Relaxed structures: amorphous Ge23As19Se58

A learned potential made each cell by melting and quenching, and DFT then relaxed it at 0 K.

A cell of the glass, with its volume free (As18Ge22Se56), relaxed in r2SCAN+rVV10:
96
Lattice="14.2651 0 0 0 14.2651 0 0 0 14.2651" pbc="T T T"
Se 6.19 10.504 0.122
Ge 11.268 8.31 0.284
Se 1.945 5.631 0.954
Ge 8.95 13.328 1.115
Se 9.698 10.019 1.197
Se 5.278 14.214 1.234
Se 11.237 12.677 1.772
As 12.746 0.269 1.958
Ge 5.888 11.976 1.974
As 14.144 12.47 2.139
Se 8.886 1.253 2.217
Se 3.824 8.547 2.218
As 1.77 9.704 2.272
As 6.348 3.054 2.356
Se 10.8 6.786 2.358
Se 4.798 4.929 2.797
Se 8.276 4.322 2.896
Se 6.963 8.161 2.904
Ge 9.331 8.515 2.959
Se 1.917 13.445 3.053
Se 7.945 12.056 3.194
As 12.836 9.398 3.352
Se 0.585 8.04 3.483
Ge 6.741 5.96 3.665
Ge 2.505 11.337 4.045
Se 13.223 5.015 4.115
Se 4.867 11.603 4.063
Ge 7.79 0.144 4.167
As 0.773 1.466 4.349
Se 13.482 11.528 4.297
Se 12.758 0.704 4.368
Se 5.006 1.577 5.05
Ge 11.071 5.745 5.093
Se 9.727 9.352 5.174
Se 9.93 13.724 5.201
As 11.882 8.362 5.415
As 14.258 3.526 5.58
Se 3.561 7.656 5.893
Se 6.966 5.706 6.016
Se 2.084 4.507 6.231
Se 2.32 11.505 6.441
Se 1.518 0.757 6.542
Ge 3.257 2.417 6.514
Ge 5.722 7.486 6.883
Se 6.545 9.714 6.979
Ge 6.229 1.458 7.12
Se 8.314 2.621 7.105
Ge 9.72 0.663 7.186
Se 10.997 4.623 7.312
Ge 2.51 9.311 7.254
Se 0.466 8.054 7.394
As 12.866 9.587 7.392
Ge 12.761 3.134 7.556
Se 12.056 0.88 7.739
Se 6.529 13.447 7.718
Se 9.579 11.588 8.019
Se 4.564 2.554 8.483
As 11.947 7.785 8.91
As 8.616 13.572 8.958
Ge 5.65 9.357 9.149
Se 5.741 6.973 9.201
Se 9.565 8.035 9.192
Se 14.248 3.388 9.391
Se 3.33 9.861 9.444
Se 13.294 12.197 9.594
Ge 9.11 10.241 9.916
Se 2.11 0.044 10.119
Se 11.041 5.041 10.679
Se 6.89 10.49 10.797
Se 12.994 8.492 10.945
Se 11.254 1.28 11.132
Ge 12.565 3.286 11.051
Ge 12.425 10.75 11.309
As 0.137 13.531 11.3
Se 5.478 0.137 11.544
Se 1.777 6.514 11.829
As 9.294 2.478 11.884
Se 10.165 11.108 11.876
As 1.29 11.532 12.1
Ge 3.215 0.233 12.211
As 4.362 3.568 12.524
Se 8.739 0.287 12.923
Ge 10.814 5.447 13.006
Se 13.802 3.441 13.076
Se 9.451 7.302 13.223
Ge 3.421 5.741 13.37
Se 13.516 11.153 13.378
Se 5.332 7.19 13.504
Ge 6.492 0.75 13.585
Se 2.759 2.165 13.551
As 0.494 7.029 13.835
Se 2.469 12.823 13.756
Se 6.396 3.212 13.892
Se 9.937 3.444 13.982
As 4.139 9.18 14.197
As 12.957 5.307 14.252

A cell of the glass, with its volume free (As20Ge24Se60), relaxed in r2SCAN+rVV10:
104
Lattice="14.6089 0 0 0 14.6089 0 0 0 14.6089" pbc="T T T"
Ge 14.037 8.959 0.135
Se 11.68 9.168 0.418
Ge 6.13 9.634 0.587
Se 0.88 3.612 1.049
Se 8.161 4.13 0.954
Se 6.788 7.452 0.999
Se 4.172 13.6 1.023
Se 11.486 1.93 1.106
Se 12.23 5.497 1.386
As 3.162 11.472 1.427
As 3.171 2.882 1.564
Ge 11.528 7.629 2.244
Se 0.501 8.419 2.213
Ge 9.467 2.594 2.266
Se 13.98 11.905 2.332
Ge 14.401 14.246 2.258
Se 3.966 4.928 2.53
Se 8.782 9.877 2.48
Se 5.015 10.45 2.576
Se 5.855 1.571 2.948
As 7.62 13.243 2.873
Ge 12.595 1.12 3.006
As 5.204 13.871 3.197
As 9.281 7.735 3.43
Ge 1.544 11.951 3.383
As 8.105 0.972 3.649
Ge 12.171 4.643 3.591
As 13.251 8.432 3.81
Se 10.941 14.232 3.932
Se 1.525 14.311 3.884
Se 9.944 4.068 4.156
Se 13.532 2.831 4.347
As 2.362 4.771 4.3
As 9.854 11.004 4.373
Se 13.105 6.356 5.01
Se 7.839 12.271 5.06
Se 2.816 2.612 5.328
Se 4.054 8.209 5.298
Se 1.321 10.591 5.388
Se 10 8.857 5.488
As 3.695 5.911 6.053
Se 13.716 11.085 6.053
Ge 11.051 14.264 6.317
As 7.479 0.836 6.405
Se 6.782 3.166 6.536
As 1.495 6.771 6.818
Ge 4.531 2.577 6.973
Se 10.762 12.03 7.062
Se 4.426 0.197 7.217
Se 13.095 0.366 7.262
Se 9.685 1.302 7.294
Se 0.378 4.735 7.32
Ge 4.216 8.657 7.639
Ge 14.02 12.824 7.668
Se 1.674 13.426 7.866
Se 6.139 7.438 8.266
Se 4.469 10.911 8.287
As 6.454 14.367 8.404
Se 2.412 7.67 8.925
Se 4.025 3.838 8.958
Ge 1.684 3.791 9.064
Se 9.39 6.873 9.195
Ge 2.319 11.533 9.151
Se 11.864 3.544 9.386
Se 0.577 1.725 9.5
Se 13.133 7.199 9.532
As 0.518 9.888 9.533
As 11.693 10.472 9.562
As 10.015 12.364 9.579
Se 6.276 1.453 10.048
Ge 11.276 5.754 9.987
Se 13.6 11.973 9.966
Se 7.385 9.802 10.486
As 8.79 1.196 10.562
As 5.685 8.038 10.567
As 11.284 14.14 10.645
Ge 13.867 3.282 10.745
Se 0.947 4.953 11.002
Se 2.585 12.162 11.432
Se 6.864 6.201 11.579
Ge 9.001 7.753 11.568
Se 6.071 13.178 11.594
Ge 12.69 7.736 11.782
Se 11.484 9.821 11.871
As 1.633 9.951 11.892
Se 9.27 2.946 12.117
Se 10.202 12.809 12.343
Ge 8.163 14.151 12.313
Se 11.16 5.971 12.389
Ge 6.538 11.027 12.407
Se 2.497 1.946 12.604
Se 5.709 2.957 12.672
Se 13.093 2.537 12.823
Se 0.002 7.308 13.112
Se 4.676 9.826 13.302
Se 3.578 5.907 13.478
Se 0.22 10.924 13.611
Ge 0.551 2.031 13.928
Ge 7.705 2.547 13.873
Ge 3.717 3.56 13.863
Ge 6.027 5.743 13.946
Se 7.972 10.914 14.266
Se 7.89 0.3 14.564
Se 0.26 14.366 14.553

A cell of the glass, with its volume free (As18Ge22Se56), relaxed in r2SCAN+rVV10:
96
Lattice="14.2063 0 0 0 14.2063 0 0 0 14.2063" pbc="T T T"
Se 13.257 5.372 0.049
Ge 5.749 4.565 0.406
As 9.266 3.395 0.47
Se 6.469 0.431 0.695
Se 5.058 6.84 0.656
Se 0.984 11.683 0.723
Ge 0.396 9.382 0.797
Se 3.827 3.337 1.047
Se 12.345 8.738 1.049
Se 10.091 1.523 1.713
As 7.042 7.694 1.651
As 6.098 9.971 1.761
Se 7.532 4.238 1.953
Ge 4.981 1.597 2.138
Ge 10.043 12.406 2.102
Se 3.186 0.026 2.356
Se 1.98 8.8 2.483
As 2.448 11.165 2.572
Se 11.195 4.767 2.872
Se 0.841 3.082 2.958
Se 9.955 9.909 3.138
Ge 7.681 10.655 3.487
Se 8.036 12.938 3.533
As 11.299 2.501 3.589
Se 3.462 5.643 3.603
Ge 1.705 1.088 3.901
Se 13.123 10.121 3.911
Se 0.172 6.387 4.004
Se 13.979 13.905 4.078
Se 6.045 2.124 4.19
As 6.725 7.369 4.293
Ge 0.684 11.706 4.266
As 1.573 4.574 4.725
As 12.21 5.806 4.883
As 11.183 11.072 4.964
Se 8.306 5.81 5.137
Se 9.469 2.504 5.222
Se 4.867 12.651 5.182
Se 6.869 9.508 5.414
Ge 4.646 6.465 5.47
Ge 4.845 0.759 5.723
Se 2.609 1.549 6.042
Se 12.975 3.866 6.068
Se 1.3 11.011 6.471
Se 10.663 9.357 6.586
Se 3.878 8.352 6.679
Se 5.327 4.752 6.894
As 11.815 0.758 7.012
As 10.902 3.068 7.079
Se 13.828 7.708 7.281
As 7.355 6.02 7.355
As 5.006 11.666 7.358
As 13.462 11.763 7.409
Se 8.742 12.8 7.578
Se 5.827 1.207 7.852
Ge 12.557 9.557 8.076
Se 10.528 6.34 8.211
Se 13.774 1.198 8.347
Se 2.357 5.351 8.428
Se 3.007 12.599 8.371
Ge 6.559 13.229 8.462
Ge 10.249 0.012 8.802
Se 7.917 3.654 8.818
Ge 3.683 7.288 8.792
Se 8.262 9.484 9.135
Ge 0.707 6.873 9.212
Ge 13.731 13.285 9.411
Se 2.846 2.145 9.769
Ge 9.684 4.86 9.874
Ge 9.967 7.992 9.852
Se 2.138 8.636 9.988
Ge 9.104 1.789 10.106
Se 5.573 6.743 10.16
Ge 3.123 14.037 10.224
Se 11.886 9.305 10.353
Se 11.578 12.999 10.395
Se 13.307 5.741 10.531
Se 4.914 10.546 10.516
Ge 6.564 8.872 10.682
Se 10.991 3.134 10.808
As 6.435 12.454 10.893
Se 1.069 13.168 11.221
Se 9.255 6.498 11.568
Se 4.772 13.822 11.933
Se 8.529 0.45 12.028
As 2.53 2.435 12.156
Se 2.584 4.865 12.3
Se 0.111 2.291 12.36
Se 6.343 3.806 12.433
Ge 0.22 4.634 12.362
Se 7.618 8.831 12.836
Se 0.736 8.375 12.908
As 12.703 7.478 13.188
Ge 7.566 2.029 13.497
As 7.004 10.97 13.817
Se 9.271 11.665 14.106

A cell of the glass, with its volume free (As20Ge24Se60), relaxed in r2SCAN+rVV10:
104
Lattice="14.5831 0 0 0 14.5831 0 0 0 14.5831" pbc="T T T"
Se 0.955 14.372 0.108
Ge 0.738 10.784 0.255
Se 9.696 11.181 0.532
Ge 13.402 13.387 0.503
Se 3.307 4.836 0.725
Se 13.744 3.62 0.953
Se 14.416 8.768 1.175
Se 4.111 1.356 1.268
Se 6.15 12.662 1.269
As 2.074 12.689 1.369
Ge 12.202 1.96 1.597
Ge 8.738 1.162 1.81
Se 10.116 3.062 1.951
Se 10.299 7.539 2.049
Ge 4.699 3.496 2.105
Se 6.958 4.154 2.051
Ge 9.351 9.701 2.36
Se 7.019 9.303 2.585
Ge 5.308 14.376 2.589
Se 13.294 12.528 2.738
Se 9.796 13.806 2.676
Ge 2.767 5.68 2.873
Se 3.439 7.97 3.09
Ge 1.07 8.229 3.086
As 0.802 1.059 3.323
Se 0.481 5.928 3.411
As 6.668 11.503 3.433
As 0.888 13.069 3.546
Se 7.09 1.219 3.662
Se 13.036 1.356 3.735
As 11.836 7.239 3.921
Se 10.327 10.788 4.229
Se 3.814 4.062 4.251
As 4.417 11.159 4.299
Se 4.112 13.69 4.496
Se 11.058 5.142 4.758
Se 0.428 9.64 4.836
As 8.722 14.246 4.793
Se 10.053 1.604 5.325
Ge 10.647 8.797 5.462
Se 1.389 1.752 5.561
Se 7.246 4.425 5.74
Se 8.507 7.896 5.939
Ge 9.215 5.656 6.187
Se 5.56 10.529 6.191
As 2.157 8.885 6.342
As 1.525 6.438 6.729
Se 13.732 6.577 6.684
Ge 14.5 0.904 7.223
Se 14.193 13.129 7.183
Se 11.628 9.832 7.388
Ge 10.664 1.056 7.542
Se 3.339 12.589 7.695
Se 12.653 2.317 7.808
Se 6.902 13.112 7.751
Se 5.39 7.207 7.853
Ge 6.597 5.031 8.015
Se 10.599 13.312 8.019
Ge 13.48 8.496 8.062
Se 0.943 9.777 8.192
Se 10.208 5.087 8.333
Se 4.368 3.655 8.549
Ge 1.367 13.322 8.81
As 4.94 13.906 8.953
Se 1.368 1.088 9.124
Se 8.978 1.754 9.072
Se 0.882 4.289 9.233
As 1.6 6.577 9.235
Ge 8.617 13.975 9.189
Ge 3.971 6.003 9.268
As 9.344 8.164 9.463
As 7.714 10.021 9.771
As 8.44 4.684 9.917
Se 4.097 10.401 10.067
Se 13.268 7.797 10.304
Se 11.322 11.226 10.685
Se 0.589 12.19 10.763
As 5.542 12.278 10.781
Ge 11.264 8.859 10.914
Ge 4.594 3.38 10.989
Se 8.399 6.734 11.164
Se 6.374 1.858 11.305
As 6.021 8.866 11.315
Ge 0.935 3.71 11.537
Se 4.786 5.678 11.525
Ge 9.085 11.089 11.482
Se 8.556 13.471 11.534
Ge 2.605 11.388 11.72
Se 13.658 2.351 11.986
Se 2.817 2.343 12.118
Se 9.82 3.485 12.422
Se 3.975 13.183 12.413
Se 0.411 5.561 12.916
Ge 7.65 2.788 13.171
Se 11.346 8.373 13.186
As 12.969 4.26 13.34
Se 2.162 9.678 13.254
Se 6.214 9.851 13.347
As 9.082 9.504 13.512
Se 13.368 11.504 13.669
As 9.305 5.369 13.845
As 6.952 4.879 14.21
Se 7.64 0.725 14.368
Se 11.693 0.33 14.486

A cell of the glass, with its volume free (As18Ge22Se56), relaxed in r2SCAN+rVV10:
96
Lattice="14.2431 0 0 0 14.2431 0 0 0 14.2431" pbc="T T T"
As 8.606 1.122 0.166
Ge 1.828 4.191 0.226
As 9.192 12.941 0.226
Ge 2.304 13.07 0.256
As 0.835 6.379 0.608
Se 9.866 8.422 0.704
Se 6.477 8.392 0.835
Se 13.479 9.02 0.802
Se 4.266 14.169 0.861
As 13.067 13.222 0.985
As 5.141 6.581 1.551
Se 13.32 5.444 1.955
Se 2.045 11.683 2.139
Se 2.046 2.845 2.205
Se 3.688 8.387 2.234
Se 11.922 0.552 2.365
Se 5.939 11.413 2.404
Se 9.056 3.699 2.634
Ge 10.123 13.192 2.551
Ge 1.951 6.877 2.696
As 12.772 7.676 2.723
Se 11.266 11.12 2.737
As 4.054 12.797 3.036
As 10.2 5.677 3.364
Se 6.319 6.103 3.624
Ge 2.514 4.659 3.687
Se 0.499 8.201 4.01
Se 8.254 8.999 4.095
Se 5.779 2.207 4.158
As 8.414 13.548 4.422
Ge 4.846 4.469 4.486
Ge 8.1 2.943 4.659
Ge 10.092 10.381 4.669
As 6.48 10.54 4.658
Se 3.191 10.816 5.035
Se 11.762 5.039 5.066
Se 2.627 0.885 5.166
As 4.674 8.915 5.243
Se 9.404 1.179 5.518
Se 13.905 12.827 5.535
Se 1.117 4.515 5.595
Se 11.918 9.221 5.64
As 9.761 6.168 5.752
Se 9.5 12.182 6.07
Ge 4.668 1.423 6.54
Se 8.229 4.456 6.457
Se 5.809 13.396 6.529
Ge 0.852 0.345 6.644
Se 4.941 4.914 6.791
Se 13.471 2.003 7.316
Ge 2.659 4.653 7.371
Se 5.302 9.2 7.551
Ge 3.568 11.058 7.592
Ge 0.137 11.733 7.586
Se 1.209 9.697 7.706
Ge 11.393 9.455 7.92
Se 9.188 9.293 8.515
Se 2.363 6.664 8.597
Se 1.442 13.451 8.648
Ge 6.527 13.897 8.712
Se 2.582 2.791 8.887
Se 12.649 7.707 8.894
Se 12.355 11.483 8.896
Se 6.998 1.99 8.999
As 0.209 2.362 9.476
Se 13.23 4.465 9.586
Se 9.308 5.276 9.586
Se 8.594 13.076 9.683
Se 4.821 13.22 10.218
Ge 10.208 7.704 10.31
Ge 13.751 9.539 10.298
Se 5.558 4.981 10.365
As 2.21 5.49 10.643
As 5.956 11.107 10.571
Ge 8.393 1.011 10.664
Se 4.071 9.539 10.723
Se 10.498 2.062 11.142
Ge 7.667 5.712 11.126
Se 7.662 8.1 11.539
Se 0.798 7.171 11.696
Ge 13.548 5.289 11.832
Se 11.614 9.968 11.884
As 4.22 6.04 12.031
Se 2.311 11.943 12.427
Se 7.075 1.237 12.623
Se 11.539 6.038 12.829
Se 0.085 3.342 12.983
As 3.896 10.203 13.046
Se 6.065 11.274 12.985
Se 3.9 3.969 13.332
Se 11.319 13.326 13.291
As 10.891 1.575 13.397
Se 7.926 5.027 13.448
Ge 11.773 8.343 13.529
Ge 8.127 7.362 13.758
Se 0.445 0.378 14.227

A cell of the glass, with its volume free (As20Ge24Se60), relaxed in r2SCAN+rVV10:
104
Lattice="14.5775 0 0 0 14.5775 0 0 0 14.5775" pbc="T T T"
Ge 8.617 3.635 0.081
Ge 3.073 9.472 0.184
Se 5.233 8.508 0.301
Ge 0.829 12.125 0.361
Se 2.456 0.692 0.525
Ge 10.585 6.476 0.543
Se 5.843 13.646 0.519
Ge 0.097 1.016 0.591
Se 2.973 4.324 0.608
Se 1.58 7.689 0.939
Se 8.605 1.289 1.038
As 9.974 11.231 1.028
Ge 12.122 10.054 1.305
Se 6.677 4.576 1.416
Se 13.897 13.548 1.54
Se 13.62 2.812 1.748
Se 10.344 4.496 1.735
Se 12.254 7.667 1.717
Se 2.71 11.256 1.713
As 6.232 9.954 2.038
As 3.006 5.961 2.372
As 11.003 12.782 2.642
Se 7.752 8.357 3.081
Ge 6.583 3.258 3.272
As 6.865 0.815 3.386
As 0.703 3.156 3.511
Se 0.884 5.582 3.457
Se 12.51 11.011 3.457
Se 10.686 1.439 3.769
Se 4.614 9.812 3.868
Se 9.048 12.645 4.1
Se 4.45 4.008 4.167
Ge 2.749 13.066 4.254
As 3.417 1.853 4.435
Se 0.61 14.456 4.485
As 8.825 0.328 4.889
Se 8.214 4.396 4.944
Ge 6.372 8.673 4.97
Se 11.954 4.972 5.087
Ge 10.36 3.236 5.258
Ge 5.43 0.816 5.439
Se 1.686 11.174 5.446
Ge 13.851 3.575 5.569
Se 5.667 6.574 5.851
Se 4.352 13.44 6.186
Se 2.444 7.906 6.349
Se 2.475 2.523 6.547
Ge 0.807 0.81 6.588
Se 7.47 9.976 6.592
Se 13.202 1.731 6.899
Se 13.276 8.311 6.952
Se 12.868 12.152 7.032
Se 0.557 4.926 7.072
Ge 7.784 3.448 7.183
Ge 0.649 12.049 7.338
Se 6.052 1.885 7.527
Se 9.97 2.543 7.492
As 5.337 10.505 7.563
Ge 4.236 7.154 7.681
Ge 0.836 8.616 7.918
As 13.3 6.096 8.035
Se 1.369 14.028 8.423
Se 7.568 5.399 8.458
Se 3.888 5.036 8.731
As 9.945 11.609 8.805
Se 6.37 11.973 9.123
Se 5.047 8.684 9.237
Se 1.208 10.563 9.154
As 12.367 11.251 9.218
Se 9.527 13.854 9.39
Se 0.311 7.053 9.763
As 4.226 12.351 10.155
Ge 2.202 5.479 10.317
Se 11.752 2.12 10.459
As 8.679 4.633 10.529
Se 8.231 8.232 10.63
Se 8.01 2.32 10.757
Se 13.008 12.921 10.794
Ge 9.298 10.416 10.908
Ge 11.172 14.43 11.028
Se 1.246 3.481 11.171
Se 4.893 14.374 11.317
As 5.838 3.237 11.387
As 13.686 4.576 11.488
Se 6.893 5.355 11.98
Se 11.322 9.52 12
Se 3.342 6.539 12.109
As 4.748 10.865 12.129
Ge 9.775 7.792 12.365
Se 2.452 10.139 12.545
Se 8.159 11.654 12.537
As 12.443 2.726 12.686
Se 14.226 1.124 12.809
Se 10.929 5.746 12.79
Se 10.47 0.072 13.275
Ge 10.507 12.148 13.324
Ge 4.45 13.033 13.272
Se 14.088 5.959 13.441
As 2.035 13.641 13.37
Se 5.474 2.197 13.516
As 7.261 0.525 13.731
Ge 1.823 5.918 13.841
Se 13.993 10.331 14.269
Se 8.734 7.861 14.516
